Relaxed structures from a DFT study of an O vacancy holding one H in amorphous In-Ga-Zn oxide (In:Ga:Zn = 3:2:1)

They can include metastable forms and reference structures, such as a clean host or a free molecule. Learned potentials proposed many of the starting structures, and made any amorphous part.

A periodic cell (Ga24HIn36O101Zn12, charge +1), relaxed in r2SCAN:
174
Lattice="13.0886 0 0 0 13.0886 0 0 0 13.0886" pbc="T T T"
O 2.747 0.641 0.049
O 5.15 2.925 0.079
O 3.022 10.778 0.228
Ga 7.574 8.25 0.316
O 10.61 0.358 0.44
O 3.774 5.389 0.353
In 12.594 7.316 0.516
O 3.225 8.112 0.601
O 10.767 8.298 0.815
O 0.037 1.238 0.874
In 7.179 11.536 1.008
O 7.905 4.757 1.135
O 11.648 5.316 1.082
O 5.496 10.342 1.067
O 0.48 9.163 1.214
Ga 1.772 1.522 1.347
O 5.634 0.108 1.423
Ga 8.31 2.912 1.444
Zn 4.605 6.867 1.431
O 10.12 3.101 1.537
In 3.699 12.29 1.483
Zn 11.455 1.79 1.72
In 4.165 3.803 1.661
O 2.114 3.275 1.802
In 0.655 4.741 1.769
O 10.89 10.824 1.785
O 7.799 7.631 2.076
Zn 2.118 8.415 2.2
Zn 10.181 12.513 2.268
O 5.407 5.378 2.547
Ga 7.21 5.895 2.459
O 0.831 6.694 2.489
O 8.325 12.058 2.605
O 2.615 0.602 2.696
In 9.871 8.148 2.706
Zn 5.023 9.723 2.824
In 12.61 10.154 2.784
In 10.614 4.494 2.94
Zn 5.994 1.265 2.97
O 7.545 2.459 3.053
O 12.551 3.714 3.162
O 3.997 8.124 3.175
O 11.281 0.668 3.292
O 3.794 11.202 3.32
O 4.556 2.68 3.497
O 10.206 6.322 3.609
O 0.489 11.809 3.651
O 1.281 9.121 3.851
O 11.303 9.079 3.965
O 6.319 10.515 4.116
Ga 12.803 0.282 4.155
O 7.469 5.344 4.183
O 6.052 0.032 4.441
Ga 7.704 12.097 4.352
In 5.854 4.054 4.508
In 0.856 7.047 4.531
In 3.009 1.488 4.556
O 0.856 1.694 4.698
O 9.764 3.627 4.733
O 8.811 8.28 4.726
In 2.115 10.901 4.671
Ga 0.301 3.492 4.753
O 8.825 0.429 4.932
Ga 8.46 2.276 4.88
O 1.51 4.899 4.851
Ga 4.91 11.685 4.942
Ga 3.925 8.203 5.045
In 8.947 6.204 5.339
In 7.061 9.082 5.413
O 5.578 7.629 5.54
O 3.254 12.656 5.472
O 6.772 2.567 5.657
In 10.269 9.559 5.665
O 3.984 10.004 5.727
O 8.507 10.927 5.68
O 4.645 5.161 5.829
O 2.488 7.443 5.89
O 12.274 0.048 5.953
Ga 2.898 4.62 6.078
O 12.823 7.423 6.198
O 2.797 2.755 6.277
O 12.387 3.356 6.299
In 10.226 0.111 6.448
O 1.034 10.52 6.499
Zn 5.953 1.016 6.561
Ga 10.563 3.678 6.614
O 10.413 5.514 6.606
O 5.884 12.035 6.747
O 9.469 2.18 6.765
Ga 5.821 6.347 6.903
O 11.088 11.013 6.865
O 7.665 6.656 7.002
In 0.158 1.626 7.169
Ga 12.84 11.663 7.166
Ga 11.496 6.824 7.347
In 1.205 8.602 7.256
H 6.226 4.44 7.422
O 10.251 8.244 7.395
Zn 3.017 12.56 7.423
O 6.756 9.422 7.458
Zn 5.001 10.265 7.476
In 7.756 11.35 7.725
O 4.216 0.988 7.812
O 2.449 4.946 7.828
O 1.132 12.923 7.793
O 9.156 12.872 8.213
O 11.603 1.059 8.365
O 6.688 1.6 8.446
Zn 0.61 4.754 8.545
In 8.185 8.084 8.521
In 2.986 2.567 8.617
O 5.245 6.841 8.573
Ga 6.245 3.467 8.659
O 12.245 5.919 8.736
O 12.788 8.599 8.742
O 3.867 11.235 8.699
In 8.781 1.909 8.766
O 0.8 2.85 8.808
O 10.509 3.661 8.774
O 2.642 8.469 8.792
In 11.056 9.701 8.938
In 3.249 6.442 9.015
O 9.018 10.1 8.974
O 12.322 11.456 9.071
In 5.314 0.01 9.319
O 7.891 3.751 9.449
O 4.633 3.578 9.546
O 6.734 11.669 9.546
Ga 9.382 4.788 9.709
O 9.363 6.629 9.675
In 10.722 12.689 9.767
Ga 3.174 9.93 9.854
In 0.923 12.562 9.937
O 2.458 0.867 9.977
In 11.793 2.419 9.996
O 1.466 5.786 10.242
In 12.974 7.214 10.268
O 7.367 8.608 10.434
O 9.838 1.393 10.53
O 1.767 10.809 10.628
O 3.994 6.318 10.948
In 5.775 7.401 10.855
In 7.969 10.685 10.909
O 12.517 0.556 10.994
O 10.768 9.007 11.011
O 4.897 0.883 11.14
O 4.35 9.223 11.096
Ga 9.93 7.408 11.295
O 9.851 11.642 11.362
O 2.747 3.241 11.518
Zn 1.112 4.193 11.501
O 6.483 5.38 11.455
Ga 3.169 1.441 11.559
O 12.356 3.612 11.578
In 4.634 4.324 11.627
O 9.555 4.536 11.636
O 11.54 6.503 11.708
O 0.86 8.127 11.899
Zn 9.149 0.56 12.227
In 2.473 6.717 12.3
O 7.41 12.495 12.277
Ga 11.234 4.777 12.446
Ga 7.997 5.223 12.419
O 8.612 6.998 12.505
In 1.191 10.146 12.548
O 12.586 11.341 12.587
In 6.159 1.142 12.721
Ga 12.28 0.049 12.778
In 10.672 10.254 12.854
O 7.996 2.007 13.014
O 0.875 5.573 12.975
Ga 4.363 9.451 12.95
O 8.287 9.916 13.045
O 5.798 7.884 13.055

A periodic cell (Ga24HIn36O101Zn12, charge +1), relaxed in HSE06:
174
Lattice="13.0886 0 0 0 13.0886 0 0 0 13.0886" pbc="T T T"
O 2.752 0.655 0.061
O 5.146 2.927 0.073
O 3.007 10.781 0.249
O 3.771 5.385 0.34
Ga 7.575 8.252 0.319
O 10.606 0.353 0.43
In 12.593 7.327 0.498
O 3.228 8.11 0.597
O 10.774 8.302 0.829
O 0.038 1.221 0.87
In 7.166 11.534 0.997
O 7.904 4.752 1.131
O 11.663 5.33 1.081
O 5.5 10.332 1.059
O 0.475 9.153 1.213
Ga 1.766 1.537 1.345
O 5.619 0.103 1.412
Ga 8.327 2.915 1.435
Zn 4.614 6.864 1.406
O 10.134 3.111 1.543
In 3.681 12.307 1.486
In 4.17 3.81 1.65
Zn 11.442 1.763 1.705
O 10.953 10.854 1.744
O 2.114 3.293 1.782
In 0.669 4.767 1.778
O 7.81 7.614 2.07
Zn 2.115 8.408 2.206
Zn 10.177 12.495 2.268
O 5.412 5.385 2.527
Ga 7.216 5.88 2.464
O 0.862 6.692 2.526
O 8.319 12.017 2.595
O 2.611 0.623 2.695
In 9.87 8.112 2.704
Zn 5.008 9.748 2.822
In 12.613 10.147 2.789
Zn 5.992 1.265 2.965
O 7.569 2.43 3.033
In 10.637 4.482 2.952
O 12.578 3.77 3.189
O 3.988 8.147 3.184
O 11.29 0.657 3.288
O 3.78 11.225 3.319
O 4.564 2.694 3.484
O 10.148 6.29 3.599
O 0.467 11.806 3.687
O 1.267 9.138 3.853
O 11.252 9.108 3.937
O 6.309 10.512 4.123
Ga 12.801 0.294 4.175
O 7.457 5.323 4.188
Ga 7.693 12.082 4.34
O 6.052 0.019 4.425
In 5.849 4.044 4.525
In 3.008 1.492 4.553
In 0.895 7.048 4.553
O 0.865 1.705 4.692
O 9.774 3.589 4.717
O 8.801 8.266 4.744
In 2.107 10.91 4.673
Ga 8.457 2.256 4.844
Ga 0.322 3.499 4.773
O 8.822 0.414 4.915
O 1.53 4.901 4.891
Ga 4.901 11.693 4.94
Ga 3.927 8.236 5.046
In 8.918 6.203 5.345
In 7.064 9.095 5.41
O 3.253 12.668 5.475
O 6.779 2.547 5.632
O 5.574 7.662 5.552
In 10.261 9.549 5.662
O 3.984 10.033 5.722
O 8.505 10.922 5.674
O 4.672 5.177 5.83
O 2.489 7.496 5.895
O 12.26 0.087 5.976
Ga 2.934 4.614 6.093
O 12.829 7.433 6.188
O 2.882 2.757 6.261
O 12.386 3.344 6.3
In 10.207 0.081 6.419
O 1.031 10.528 6.505
Zn 5.967 1.011 6.578
Ga 10.56 3.663 6.573
O 10.408 5.502 6.576
O 5.908 12.038 6.742
O 9.492 2.158 6.765
O 11.088 11.028 6.811
Ga 5.811 6.376 6.903
O 7.656 6.649 7.014
In 0.123 1.629 7.218
Ga 12.829 11.669 7.16
Ga 11.498 6.806 7.319
In 1.19 8.618 7.263
H 6.218 4.394 7.423
O 10.272 8.24 7.389
O 6.772 9.425 7.45
Zn 3.01 12.558 7.434
Zn 5.016 10.284 7.471
In 7.768 11.343 7.724
O 4.226 0.964 7.847
O 2.473 4.999 7.817
O 1.116 12.922 7.805
O 9.171 12.864 8.196
O 11.612 1.08 8.43
O 6.702 1.586 8.454
Zn 0.642 4.758 8.531
In 8.178 8.082 8.521
In 3.003 2.533 8.627
O 5.239 6.844 8.574
In 8.79 1.909 8.748
Ga 6.243 3.449 8.674
O 12.275 5.932 8.705
O 3.877 11.229 8.707
O 0.872 2.859 8.764
O 10.5 3.663 8.795
O 2.626 8.48 8.795
O 12.798 8.614 8.766
In 11.057 9.684 8.949
In 3.249 6.471 9.019
O 9.027 10.084 8.961
O 12.289 11.455 9.053
In 5.337 0.001 9.338
O 7.89 3.733 9.458
O 6.758 11.668 9.544
O 4.634 3.54 9.564
Ga 9.366 4.783 9.716
O 9.347 6.623 9.674
In 10.708 12.684 9.765
Ga 3.164 9.938 9.858
In 0.899 12.561 9.94
O 2.433 0.86 9.999
In 11.73 2.414 10.051
O 1.468 5.79 10.246
In 12.985 7.204 10.258
O 7.345 8.61 10.414
O 9.81 1.378 10.522
O 1.762 10.822 10.634
O 3.989 6.324 10.946
In 5.77 7.401 10.87
In 7.975 10.67 10.903
O 12.501 0.545 11.005
O 10.742 9.006 11.014
O 4.332 9.229 11.106
O 4.893 0.857 11.151
Ga 9.926 7.4 11.286
O 9.843 11.627 11.35
O 2.748 3.234 11.534
Zn 1.119 4.2 11.507
O 6.472 5.383 11.466
Ga 3.168 1.435 11.562
O 12.352 3.623 11.577
In 4.624 4.323 11.626
O 9.556 4.557 11.646
O 11.545 6.513 11.695
O 0.86 8.127 11.892
Zn 9.132 0.551 12.228
In 2.475 6.724 12.3
O 7.399 12.493 12.282
Ga 11.24 4.795 12.449
Ga 7.99 5.234 12.422
O 8.606 7.006 12.496
In 1.19 10.142 12.549
O 12.589 11.327 12.558
In 6.15 1.143 12.727
Ga 12.277 0.027 12.784
In 10.677 10.249 12.848
O 7.984 1.996 13.026
O 0.881 5.594 12.987
O 5.806 7.884 13.05
Ga 4.349 9.461 12.953
O 8.277 9.916 13.036

A periodic cell (Ga24In36O102Zn12), relaxed in r2SCAN:
174
Lattice="13.0886 0 0 0 13.0886 0 0 0 13.0886" pbc="T T T"
O 8.311 9.926 0.04
O 2.825 0.66 0.051
O 5.154 2.93 0.131
O 3.03 10.813 0.21
O 3.742 5.367 0.385
Ga 7.606 8.25 0.363
O 10.627 0.385 0.461
In 12.591 7.322 0.532
O 3.23 8.133 0.608
O 0.098 1.262 0.834
O 10.766 8.321 0.833
O 11.633 5.344 1.062
In 7.148 11.513 1.104
O 8.022 4.728 1.182
O 0.479 9.177 1.203
O 5.465 10.312 1.169
Ga 1.83 1.541 1.334
Ga 8.38 2.844 1.372
O 10.187 3.084 1.404
Zn 4.661 6.862 1.373
O 5.649 0.11 1.479
In 3.717 12.271 1.525
Zn 11.563 1.83 1.776
In 4.227 3.831 1.756
In 0.667 4.725 1.774
O 10.959 10.866 1.805
O 2.153 3.284 1.868
O 7.825 7.593 2.108
Zn 2.118 8.382 2.197
Zn 10.196 12.542 2.28
O 5.483 5.425 2.444
Ga 7.258 5.837 2.506
O 0.77 6.698 2.457
O 2.639 0.61 2.691
In 9.863 8.165 2.726
O 8.381 11.964 2.653
In 10.558 4.498 2.836
In 12.643 10.161 2.81
Zn 4.982 9.617 2.947
O 7.713 2.27 2.964
O 12.471 3.583 3.015
Zn 6.027 1.288 3.059
O 4.053 7.934 3.148
O 11.352 0.651 3.295
O 3.778 11.141 3.322
O 4.637 2.688 3.569
O 10.187 6.308 3.59
O 0.562 11.76 3.725
O 1.261 9.101 3.81
O 11.309 9.068 3.985
O 6.335 10.433 4.144
Ga 12.862 0.232 4.17
O 7.417 5.319 4.265
Ga 7.748 12.038 4.391
O 6.095 13.021 4.445
In 3.015 1.542 4.542
In 0.699 7.1 4.506
O 0.855 1.699 4.663
Ga 0.11 3.415 4.672
O 9.782 3.611 4.666
Ga 8.498 2.231 4.784
O 1.134 4.929 4.844
Ga 3.996 7.206 4.844
O 8.789 8.285 4.753
In 2.193 10.78 4.75
O 8.889 0.385 4.928
In 5.752 4.132 4.854
O 3.986 5.308 4.887
Ga 4.888 11.671 4.933
In 8.947 6.213 5.332
O 3.272 12.742 5.444
O 6.795 2.457 5.535
In 7.001 9.031 5.494
O 5.577 7.468 5.723
In 10.262 9.568 5.691
O 8.498 10.893 5.74
O 2.417 7.414 5.778
O 4.048 10.205 5.815
Ga 2.627 4.676 5.944
O 12.314 0.049 5.966
O 12.79 7.5 6.235
O 2.75 2.837 6.259
O 12.3 3.255 6.262
In 10.267 0.151 6.473
O 1.047 10.474 6.537
Zn 6.01 1.012 6.551
Ga 10.525 3.681 6.584
O 10.437 5.523 6.571
O 9.434 2.203 6.741
O 11.104 11.039 6.86
O 5.968 12.161 6.92
O 5.797 4.618 6.996
O 7.867 6.83 7.1
In 0.197 1.625 7.17
Ga 6.09 6.429 7.197
Ga 12.867 11.653 7.162
In 1.284 8.55 7.273
Ga 11.49 6.832 7.362
Zn 3.049 12.57 7.387
O 10.317 8.3 7.459
O 6.759 9.455 7.531
Zn 5.002 10.314 7.492
O 2.432 5.126 7.714
O 4.199 1.04 7.81
In 7.786 11.391 7.781
O 1.157 12.911 7.798
O 9.159 12.945 8.219
O 11.619 1.09 8.359
O 6.654 1.728 8.426
Ga 6.155 3.572 8.517
Zn 0.658 4.809 8.535
In 2.995 2.593 8.605
In 8.281 8.223 8.629
In 8.737 2.001 8.748
O 12.245 5.925 8.743
O 0.845 2.902 8.756
O 10.467 3.688 8.773
O 5.384 6.937 8.793
O 2.75 8.452 8.783
O 12.893 8.629 8.809
O 3.894 11.294 8.756
In 11.139 9.712 8.98
O 9.098 10.194 9.034
In 3.352 6.403 9.052
O 12.318 11.494 9.077
O 7.837 3.972 9.174
In 5.335 0.022 9.274
O 4.585 3.751 9.476
O 6.806 11.753 9.629
Ga 9.36 4.87 9.673
O 9.415 6.704 9.718
In 10.695 12.719 9.76
Ga 3.21 9.939 9.863
In 0.925 12.563 9.948
O 2.436 0.888 9.989
In 11.749 2.443 9.986
O 1.502 5.765 10.226
In 13.008 7.194 10.283
O 9.797 1.438 10.507
O 7.436 8.676 10.539
O 1.766 10.787 10.614
In 5.815 7.442 10.91
O 12.494 0.58 10.981
O 4.013 6.339 11.013
In 7.979 10.741 11.003
O 4.942 0.965 11.092
O 10.796 9.049 11.059
O 4.387 9.259 11.125
Ga 9.96 7.45 11.357
O 9.86 11.709 11.414
Ga 3.198 1.444 11.546
O 2.776 3.245 11.499
O 12.359 3.63 11.546
Zn 1.13 4.179 11.49
O 6.5 5.381 11.524
O 9.546 4.545 11.594
In 4.645 4.333 11.676
O 11.557 6.514 11.719
O 0.876 8.108 11.919
Zn 9.157 0.563 12.239
In 2.473 6.704 12.338
Ga 11.228 4.774 12.432
O 7.399 12.48 12.376
Ga 8.025 5.218 12.464
O 8.637 6.995 12.546
In 1.202 10.148 12.546
O 12.612 11.374 12.568
Ga 12.285 0.081 12.774
In 6.136 1.128 12.755
O 7.98 2.042 12.906
In 10.702 10.294 12.892
O 0.872 5.537 12.971
Ga 4.369 9.481 12.981
O 5.83 7.912 13.071

A periodic cell (Ga24In36O102Zn12), relaxed in HSE06:
174
Lattice="13.0886 0 0 0 13.0886 0 0 0 13.0886" pbc="T T T"
O 2.815 0.661 0.045
O 5.154 2.928 0.106
O 8.294 9.924 0.052
O 3.005 10.802 0.215
O 3.74 5.363 0.368
Ga 7.593 8.253 0.373
O 10.617 0.366 0.482
In 12.598 7.329 0.527
O 3.224 8.129 0.598
O 10.771 8.312 0.849
O 0.095 1.213 0.877
O 11.647 5.371 1.071
In 7.128 11.513 1.104
O 8.027 4.726 1.196
O 0.466 9.169 1.202
O 5.451 10.319 1.152
Ga 1.831 1.541 1.335
Ga 8.394 2.847 1.361
O 10.2 3.089 1.406
Zn 4.661 6.86 1.356
O 5.627 0.103 1.46
In 3.698 12.275 1.499
In 4.243 3.832 1.73
Zn 11.548 1.801 1.789
O 2.164 3.291 1.833
In 0.696 4.741 1.775
O 10.969 10.863 1.806
O 7.823 7.589 2.111
Zn 2.109 8.385 2.189
Zn 10.182 12.519 2.301
O 5.497 5.427 2.404
Ga 7.265 5.831 2.523
O 0.789 6.694 2.473
O 2.674 0.622 2.676
In 9.857 8.142 2.726
O 8.352 11.943 2.655
In 10.59 4.514 2.811
In 12.631 10.152 2.819
O 7.71 2.234 2.929
Zn 4.972 9.625 2.926
Zn 6.008 1.277 3.045
O 12.496 3.634 3.027
O 4.062 7.94 3.141
O 11.345 0.635 3.319
O 3.738 11.137 3.299
O 4.652 2.707 3.544
O 10.094 6.279 3.578
O 1.243 9.114 3.798
O 0.52 11.753 3.774
O 11.271 9.068 3.973
O 6.312 10.436 4.141
Ga 12.865 0.255 4.198
O 7.401 5.309 4.283
Ga 7.71 12.015 4.388
In 3.032 1.554 4.528
In 0.758 7.096 4.514
O 6.064 13.012 4.456
O 0.893 1.712 4.598
O 9.789 3.542 4.582
Ga 8.473 2.2 4.718
Ga 0.175 3.418 4.662
O 1.191 4.93 4.845
Ga 4.024 7.237 4.844
O 8.768 8.293 4.77
In 2.164 10.772 4.759
O 8.851 0.37 4.912
In 5.745 4.122 4.875
O 4.031 5.351 4.895
Ga 4.822 11.682 4.856
In 8.902 6.247 5.349
O 3.254 12.759 5.434
O 6.806 2.456 5.514
In 6.997 9.068 5.506
O 2.443 7.506 5.746
O 5.594 7.501 5.741
In 10.251 9.564 5.689
O 8.481 10.889 5.737
O 4.043 10.259 5.814
Ga 2.685 4.683 5.942
O 12.31 0.141 6.004
O 2.899 2.869 6.211
O 12.324 3.258 6.229
O 12.821 7.459 6.228
In 10.24 0.107 6.411
Ga 10.532 3.656 6.375
O 10.417 5.489 6.528
O 1.024 10.468 6.542
Zn 6.043 1.02 6.565
O 9.499 2.191 6.729
O 11.101 11.107 6.725
O 5.826 4.63 7.003
O 6.029 12.204 7.019
O 7.87 6.838 7.131
Ga 12.85 11.668 7.145
Ga 6.09 6.443 7.207
In 0.128 1.646 7.272
Ga 11.494 6.794 7.325
In 1.274 8.55 7.277
O 10.361 8.294 7.442
Zn 3.036 12.578 7.392
O 6.777 9.474 7.536
Zn 5.03 10.377 7.476
O 2.433 5.269 7.654
O 4.218 1.014 7.834
In 7.823 11.391 7.807
O 1.132 12.905 7.81
O 9.194 12.952 8.189
O 6.692 1.749 8.42
O 11.645 1.12 8.501
Ga 6.17 3.579 8.524
Zn 0.697 4.827 8.491
In 3.045 2.548 8.609
In 8.281 8.23 8.641
In 8.78 2.039 8.723
O 0.987 2.942 8.656
O 12.257 5.915 8.713
O 5.38 6.944 8.801
O 2.732 8.472 8.783
O 12.908 8.613 8.836
O 3.901 11.298 8.763
O 10.438 3.656 8.909
In 11.157 9.661 9.029
O 9.137 10.171 9.018
O 12.267 11.474 9.041
In 3.349 6.447 9.05
O 7.827 3.986 9.198
In 5.392 0.003 9.259
O 4.594 3.729 9.472
Ga 9.341 4.874 9.716
O 9.406 6.709 9.734
O 6.86 11.751 9.659
In 10.664 12.691 9.759
Ga 3.195 9.959 9.859
In 0.884 12.565 9.945
O 2.393 0.881 10.002
In 11.619 2.41 10.145
O 1.501 5.752 10.223
In 13.013 7.154 10.277
O 9.731 1.377 10.525
O 7.419 8.682 10.53
O 1.743 10.801 10.614
In 5.806 7.447 10.913
O 12.469 0.538 11.031
O 4.002 6.344 11.004
In 7.984 10.721 11.029
O 4.938 0.922 11.082
O 10.782 9.037 11.085
O 4.363 9.265 11.123
Ga 9.957 7.436 11.371
O 9.859 11.671 11.419
Ga 3.197 1.424 11.534
O 2.788 3.23 11.499
Zn 1.141 4.172 11.49
O 6.484 5.396 11.547
O 12.362 3.615 11.608
O 9.538 4.569 11.642
In 4.635 4.335 11.664
O 11.561 6.51 11.716
O 0.87 8.096 11.913
Zn 9.136 0.53 12.264
In 2.473 6.703 12.335
O 7.392 12.471 12.394
Ga 11.232 4.787 12.454
Ga 8.007 5.235 12.488
In 1.191 10.132 12.537
O 8.625 7.007 12.553
O 12.602 11.336 12.592
In 6.127 1.125 12.742
Ga 12.278 0.038 12.815
O 7.965 2.024 12.923
In 10.7 10.277 12.909
O 0.877 5.545 12.975
Ga 4.35 9.483 12.972
O 5.825 7.925 13.062

A periodic cell (Ga24HIn36O101Zn12, charge -1), relaxed in r2SCAN:
174
Lattice="13.0886 0 0 0 13.0886 0 0 0 13.0886" pbc="T T T"
O 2.72 0.615 0.026
O 8.326 9.933 0.052
O 3.04 10.769 0.169
O 5.161 2.83 0.319
Ga 7.619 8.252 0.33
O 10.622 0.389 0.436
O 3.828 5.329 0.394
In 12.63 7.312 0.488
O 3.238 8.08 0.565
O 0.054 1.267 0.839
O 10.842 8.344 0.849
O 11.613 5.288 1.01
O 0.482 9.194 1.13
O 5.463 10.306 1.14
In 7.146 11.506 1.111
O 8.054 4.759 1.234
Ga 1.789 1.519 1.337
Zn 4.685 6.838 1.379
O 5.623 0.067 1.479
Ga 8.256 2.845 1.453
O 10.063 2.99 1.548
In 3.686 12.25 1.474
Zn 11.528 1.823 1.791
In 4.148 3.8 1.81
In 0.598 4.711 1.759
O 10.928 10.877 1.783
O 2.089 3.273 1.851
O 7.826 7.616 2.094
Zn 2.115 8.39 2.116
Zn 10.162 12.552 2.248
O 0.732 6.707 2.386
O 5.481 5.345 2.548
Ga 7.249 5.882 2.509
O 2.661 0.61 2.665
In 9.889 8.181 2.704
In 12.636 10.173 2.738
O 8.346 12.035 2.666
In 10.486 4.5 2.826
Zn 4.993 9.6 2.91
Zn 5.928 1.261 3.038
O 12.391 3.567 2.987
O 7.521 2.398 3.071
O 4.109 7.893 3.089
O 11.304 0.622 3.299
O 3.735 11.103 3.276
O 4.553 2.675 3.625
O 10.264 6.334 3.579
O 1.242 9.118 3.697
O 0.551 11.752 3.698
O 11.339 9.088 3.969
Ga 12.831 0.211 4.141
O 6.315 10.456 4.111
O 7.444 5.403 4.265
In 0.657 7.137 4.435
Ga 7.717 12.094 4.412
O 6.047 13.043 4.475
In 2.941 1.541 4.55
O 0.805 1.705 4.557
Ga 0.057 3.418 4.633
O 9.697 3.673 4.71
In 5.755 4.182 4.682
O 1.111 4.925 4.701
O 8.815 8.319 4.704
In 2.155 10.727 4.741
Ga 4.016 7.2 4.807
Ga 4.818 11.692 4.818
Ga 8.4 2.298 4.887
O 8.822 0.454 4.965
O 3.974 5.298 4.988
In 9.008 6.246 5.315
O 3.212 12.741 5.403
In 7.024 9.06 5.463
O 2.412 7.573 5.585
O 6.706 2.597 5.692
O 5.577 7.533 5.691
In 10.27 9.595 5.666
O 8.482 10.919 5.719
O 4.051 10.283 5.809
O 12.318 0.054 5.942
Ga 2.512 4.686 5.93
O 12.257 3.239 6.226
O 12.817 7.465 6.212
O 2.525 2.841 6.293
In 10.262 0.196 6.474
O 1.035 10.403 6.534
Ga 10.495 3.704 6.618
O 10.465 5.546 6.576
Zn 5.919 1.159 6.734
H 5.958 4.897 6.695
O 9.374 2.233 6.765
O 11.088 11.079 6.822
O 7.898 6.903 7.038
In 0.202 1.624 7.128
Ga 6.14 6.402 7.108
Ga 12.869 11.628 7.125
O 6.021 12.284 7.074
In 1.355 8.433 7.265
Zn 3.039 12.491 7.347
Ga 11.52 6.853 7.372
O 10.342 8.32 7.431
O 2.113 5.544 7.489
O 6.78 9.482 7.503
Zn 5.051 10.357 7.454
O 4.153 0.974 7.82
In 7.808 11.402 7.805
O 1.151 12.887 7.766
O 9.143 12.974 8.222
O 11.602 1.085 8.307
Zn 0.624 4.806 8.503
In 2.923 2.496 8.576
In 8.272 8.232 8.622
O 0.776 2.903 8.746
O 4.33 4.016 8.726
O 5.459 6.874 8.732
O 3.874 11.223 8.732
O 6.556 1.681 8.761
In 8.651 2.023 8.76
O 10.42 3.698 8.756
O 12.204 5.917 8.773
O 2.782 8.305 8.793
O 12.91 8.594 8.77
In 3.467 6.111 8.99
In 11.164 9.691 8.97
O 9.127 10.184 9.026
O 12.302 11.484 9.047
O 7.763 3.997 9.161
In 5.314 12.972 9.29
Ga 5.991 3.368 9.535
Ga 9.302 4.867 9.676
O 9.407 6.704 9.707
O 6.799 11.633 9.673
In 10.682 12.729 9.743
Ga 3.204 9.823 9.808
In 11.748 2.448 9.928
In 0.907 12.512 9.92
O 2.372 0.87 9.985
O 1.549 5.673 10.204
In 0.019 7.162 10.239
O 9.786 1.457 10.494
O 1.765 10.724 10.547
O 7.474 8.648 10.563
O 12.477 0.569 10.942
In 5.819 7.429 10.87
O 4.087 6.229 10.984
In 8.018 10.717 11.028
O 10.827 9.063 11.05
O 4.394 9.206 11.1
O 4.864 0.737 11.156
Ga 10.007 7.456 11.316
O 2.889 3.216 11.41
O 9.886 11.704 11.401
Ga 3.173 1.394 11.538
O 12.408 3.603 11.496
Zn 1.204 4.107 11.457
O 9.592 4.551 11.588
O 6.617 5.521 11.644
O 11.616 6.532 11.682
In 4.845 4.258 11.807
O 0.942 8.062 11.886
Zn 9.151 0.611 12.239
Ga 11.307 4.786 12.347
In 2.533 6.624 12.277
O 7.444 12.492 12.397
Ga 8.149 5.279 12.528
In 1.218 10.126 12.48
O 8.778 7.039 12.611
O 12.642 11.388 12.551
Ga 12.277 0.093 12.743
In 6.125 1.091 12.74
O 0.915 5.484 12.947
In 10.733 10.3 12.87
O 7.943 2.053 12.96
Ga 4.384 9.438 12.955
O 5.838 7.91 13.078
